Relaxed structures: P42/mnm IrO2(110) on Cmcm HfSi2(001)

5 cells of IrO2(110) on 4 of HfSi2(001), with [1-11] along [100]; the film is strained by +3.3% and +2.9% in the plane and −1.1% along its normal. The learned potential PET-MAD placed the film on the substrate, for up to three pairs of terminations. DFT then relaxed up to 6 Å on each side of the interface, with the rest of the substrate held and the rest of the film rigid, and the same atoms of each slab alone.

The interface (28 Hf, 40 Ir, 80 O and 56 Si atoms), relaxed in r2SCAN+rVV10:
204
Lattice="-7.299 0 0 0 -14.542 0 0 0 38.4" pbc="T T F"
Si -7.294 -7.815 7.14
Si -3.645 -7.815 7.14
Si -5.47 -0.544 7.14
Si -1.82 -0.544 7.14
Hf -7.298 -13.024 7.405
Hf -3.648 -13.024 7.405
Si -5.469 -10.956 7.416
Si -1.819 -10.956 7.416
Hf -5.473 -5.753 7.405
Hf -1.823 -5.753 7.405
Si -7.294 -3.686 7.416
Si -3.644 -3.686 7.416
Si -5.473 -13.818 9.131
Si -1.823 -13.818 9.131
Si -7.297 -10.9 9.091
Si -3.647 -10.9 9.091
Hf -5.473 -8.773 9.063
Hf -1.823 -8.773 9.063
Si -7.298 -6.547 9.131
Si -3.648 -6.547 9.131
Si -5.472 -3.629 9.091
Si -1.822 -3.629 9.091
Hf -7.297 -1.502 9.063
Hf -3.648 -1.502 9.063
Si -7.297 -8.077 10.941
Si -3.648 -8.077 10.941
Si -5.473 -0.806 10.941
Si -1.823 -0.806 10.941
Hf -3.649 -13.006 10.96
Hf 0.001 -13.006 10.96
Si -5.472 -10.902 10.971
Si -1.822 -10.902 10.971
Hf -5.474 -5.735 10.96
Hf -1.824 -5.735 10.96
Si -7.297 -3.631 10.971
Si -3.647 -3.631 10.971
Si -5.474 -13.766 12.764
Si -1.825 -13.766 12.764
Si -3.65 -10.905 12.764
Si 0 -10.905 12.764
Hf -5.474 -8.806 12.764
Hf -1.825 -8.806 12.764
Si -3.65 -6.495 12.764
Si 0 -6.495 12.764
Si -5.474 -3.635 12.764
Si -1.825 -3.635 12.764
Hf -3.65 -1.534 12.764
Hf 0 -1.534 12.764
Hf -7.293 -13.047 14.623
Hf -3.645 -13.035 14.552
Si -5.493 -10.889 14.577
Si -1.86 -10.908 14.572
Si -3.659 -7.966 14.613
Si -0.039 -8.026 14.581
Hf -5.478 -5.779 14.607
Hf -1.833 -5.776 14.586
Si -3.644 -3.672 14.611
Si -0.015 -3.652 14.63
Si -5.431 -0.765 14.553
Si -1.801 -0.806 14.58
Hf -5.539 -8.739 16.311
Si -5.312 -13.882 16.432
Si -3.681 -10.899 16.432
Si -0.059 -10.847 16.41
Hf -1.898 -8.776 16.4
Si -1.783 -3.684 16.414
Hf -3.669 -1.601 16.361
Hf -7.156 -1.54 16.366
Si -1.944 -13.954 16.494
Si -0.055 -6.548 16.472
Si -5.441 -3.738 16.46
Si -3.646 -6.565 16.566
Hf -7.279 -13.073 17.88
Si -5.549 -10.809 18.031
Si -1.75 -1.34 18.032
Si -1.938 -10.942 18.152
Si -0.043 -8.11 18.396
Hf -5.586 -5.856 18.377
Hf -1.657 -5.664 18.374
Si -7.216 -3.481 18.389
Hf -3.686 -12.953 18.452
Si -4.266 -3.137 18.547
Si -5.315 -0.76 18.491
Si -2.836 -8.408 18.831
O -4.097 -7.194 19.401
O -2.97 -4.049 19.364
O -5.745 -10.059 19.53
O -1.552 -1.085 19.613
O -7.177 -12.8 19.746
O -0.333 -3.508 20.164
O -3.156 -9.303 20.314
O -2.483 -13.399 20.355
O -4.636 -12.281 20.375
O -5.323 -4.753 20.398
Ir -2.714 -11.344 20.462
O -1.693 -6.404 20.459
Ir -5.678 -2.654 20.514
Ir -4.395 -14.362 20.619
Ir -1.181 -8.417 20.598
Ir -7.162 -5.579 20.581
Ir -5.018 -8.478 20.749
Ir -3.531 -5.597 20.705
Ir -2.196 -2.624 20.741
Ir -0.666 -14.285 20.808
Ir -6.452 -11.385 20.858
O -0.913 -10.44 20.875
O -6.767 -7.526 21.049
O -3.965 -1.761 21.03
O -6.183 -0.696 20.973
O -5.724 -9.899 21.943
O -4.218 -7.052 21.892
O -2.877 -4.124 21.878
O -1.423 -1.219 21.936
O -7.213 -12.851 21.992
O -4.296 -14.246 22.646
O -2.893 -11.358 22.593
O -1.494 -8.418 22.638
O -5.865 -2.671 22.611
O -0.017 -5.488 22.65
O -1.798 -13.727 23.831
Ir -3.603 -12.806 23.812
O -5.417 -11.912 23.843
Ir -2.153 -9.912 23.811
O -3.954 -9.003 23.848
O -6.176 -7.894 23.844
Ir -4.331 -7 23.839
Ir -0.693 -6.994 23.823
O -2.5 -6.095 23.83
O -4.73 -5.001 23.806
Ir -6.539 -4.096 23.824
Ir -2.89 -4.1 23.833
O -1.049 -3.199 23.837
O -3.268 -2.097 23.84
Ir -5.072 -1.191 23.808
Ir -7.26 -12.824 23.872
O -0.335 -10.805 23.851
Ir -5.79 -9.897 23.855
Ir -1.425 -1.2 23.854
O -6.883 -0.288 23.867
O -4.337 -14.273 25.005
O -2.877 -11.365 25.005
O -1.417 -8.457 25.005
O -7.257 -5.548 25.005
O -5.797 -2.64 25.005
O -7.263 -12.814 25.772
O -5.803 -9.906 25.772
O -4.343 -6.997 25.772
O -2.883 -4.089 25.772
O -1.423 -1.181 25.772
Ir -4.342 -14.268 26.963
Ir -0.694 -14.27 26.961
O -2.501 -13.371 26.968
O -4.724 -12.259 26.963
Ir -6.533 -11.361 26.961
Ir -2.882 -11.359 26.963
O -1.042 -10.462 26.968
O -3.264 -9.351 26.963
Ir -5.073 -8.453 26.961
Ir -1.422 -8.451 26.963
O -6.881 -7.554 26.968
O -1.804 -6.442 26.963
Ir -7.261 -5.542 26.963
Ir -3.613 -5.544 26.961
O -5.421 -4.646 26.968
O -0.345 -3.534 26.963
Ir -5.801 -2.634 26.963
Ir -2.153 -2.636 26.961
O -3.961 -1.737 26.968
O -6.184 -0.626 26.963
O -7.263 -12.815 28.132
O -5.803 -9.906 28.132
O -4.343 -6.998 28.132
O -2.883 -4.09 28.132
O -1.423 -1.181 28.132
O -4.348 -14.264 28.9
O -2.888 -11.356 28.9
O -1.429 -8.447 28.9
O -7.268 -5.539 28.9
O -5.808 -2.63 28.9
Ir -7.274 -12.807 30.039
Ir -5.814 -9.899 30.039
Ir -4.354 -6.99 30.039
Ir -2.895 -4.082 30.039
Ir -1.435 -1.173 30.039
Ir -3.623 -12.807 30.129
Ir -2.164 -9.898 30.129
Ir -0.704 -6.99 30.129
Ir -6.543 -4.082 30.129
Ir -5.083 -1.173 30.129
O -1.81 -13.711 30.171
O -5.441 -11.904 30.163
O -0.35 -10.803 30.171
O -3.982 -8.996 30.163
O -6.189 -7.894 30.171
O -2.522 -6.088 30.163
O -4.729 -4.986 30.171
O -1.062 -3.179 30.163
O -3.269 -2.077 30.171
O -6.901 -0.271 30.163
O -4.366 -14.255 31.239
O -2.906 -11.347 31.239
O -1.446 -8.439 31.239
O -7.285 -5.53 31.239
O -5.826 -2.622 31.239

The strained slab of P42/mnm IrO2(110) alone (40 Ir and 80 O atoms), relaxed in r2SCAN+rVV10:
120
Lattice="-7.299 0 0 0 -14.542 0 0 0 25.6" pbc="T T F"
O -7.266 -12.87 6.965
O -5.807 -9.961 6.965
O -4.347 -7.053 6.965
O -2.887 -4.144 6.965
O -1.427 -1.236 6.965
Ir -0.695 -14.325 8.099
O -2.509 -13.42 8.076
O -4.72 -12.322 8.076
Ir -6.534 -11.417 8.099
O -1.048 -10.512 8.077
O -3.261 -9.413 8.076
Ir -5.074 -8.508 8.099
O -6.888 -7.604 8.076
O -1.801 -6.505 8.077
Ir -3.615 -5.6 8.099
O -5.428 -4.695 8.076
O -0.341 -3.597 8.076
Ir -2.154 -2.691 8.099
O -3.968 -1.787 8.076
O -6.181 -0.688 8.076
Ir -4.344 -14.325 8.176
Ir -2.884 -11.417 8.176
Ir -1.425 -8.509 8.176
Ir -7.264 -5.6 8.176
Ir -5.804 -2.691 8.176
O -7.262 -12.871 9.298
O -5.803 -9.963 9.298
O -4.343 -7.054 9.298
O -2.883 -4.146 9.298
O -1.423 -1.238 9.298
O -4.345 -14.326 10.074
O -2.885 -11.417 10.074
O -1.426 -8.508 10.074
O -7.264 -5.6 10.074
O -5.806 -2.691 10.074
O -1.799 -13.776 11.232
Ir -7.261 -12.872 11.232
Ir -3.612 -12.873 11.244
O -5.424 -11.968 11.234
O -0.339 -10.868 11.232
Ir -5.801 -9.963 11.232
Ir -2.152 -9.965 11.244
O -3.965 -9.06 11.234
O -6.179 -7.96 11.232
Ir -4.342 -7.056 11.232
Ir -0.692 -7.056 11.244
O -2.505 -6.152 11.234
O -4.719 -5.051 11.232
Ir -6.531 -4.148 11.244
Ir -2.882 -4.147 11.232
O -1.045 -3.244 11.234
O -3.259 -2.143 11.232
Ir -5.072 -1.24 11.244
Ir -1.422 -1.239 11.232
O -6.885 -0.335 11.234
O -4.338 -14.329 12.416
O -2.878 -11.421 12.416
O -1.418 -8.513 12.416
O -7.257 -5.604 12.416
O -5.798 -2.696 12.416
O -7.263 -12.87 13.183
O -5.803 -9.962 13.183
O -4.344 -7.053 13.183
O -2.884 -4.145 13.183
O -1.424 -1.237 13.183
Ir -4.342 -14.323 14.375
Ir -0.694 -14.325 14.373
O -2.502 -13.427 14.379
O -4.725 -12.315 14.375
Ir -6.533 -11.417 14.373
Ir -2.883 -11.415 14.375
O -1.042 -10.518 14.379
O -3.265 -9.407 14.375
Ir -5.074 -8.509 14.373
Ir -1.423 -8.507 14.375
O -6.881 -7.61 14.379
O -1.805 -6.498 14.375
Ir -7.262 -5.598 14.375
Ir -3.614 -5.6 14.373
O -5.422 -4.702 14.379
O -0.345 -3.59 14.375
Ir -5.802 -2.69 14.375
Ir -2.154 -2.692 14.373
O -3.962 -1.793 14.379
O -6.184 -0.682 14.375
O -7.263 -12.871 15.543
O -5.803 -9.962 15.543
O -4.344 -7.054 15.543
O -2.884 -4.146 15.543
O -1.424 -1.237 15.543
O -4.349 -14.32 16.311
O -2.889 -11.412 16.311
O -1.429 -8.503 16.311
O -7.268 -5.595 16.311
O -5.809 -2.686 16.311
Ir -7.275 -12.863 17.45
Ir -5.815 -9.955 17.45
Ir -4.355 -7.046 17.45
Ir -2.895 -4.138 17.45
Ir -1.436 -1.23 17.45
Ir -3.624 -12.863 17.54
Ir -2.164 -9.954 17.54
Ir -0.705 -7.046 17.54
Ir -6.544 -4.138 17.54
Ir -5.084 -1.229 17.54
O -1.81 -13.767 17.582
O -5.442 -11.96 17.575
O -0.351 -10.858 17.582
O -3.982 -9.052 17.575
O -6.19 -7.95 17.582
O -2.523 -6.144 17.575
O -4.73 -5.042 17.582
O -1.063 -3.235 17.575
O -3.27 -2.133 17.582
O -6.902 -0.327 17.575
O -4.367 -14.311 18.651
O -2.907 -11.403 18.651
O -1.447 -8.495 18.651
O -7.286 -5.586 18.651
O -5.826 -2.678 18.651
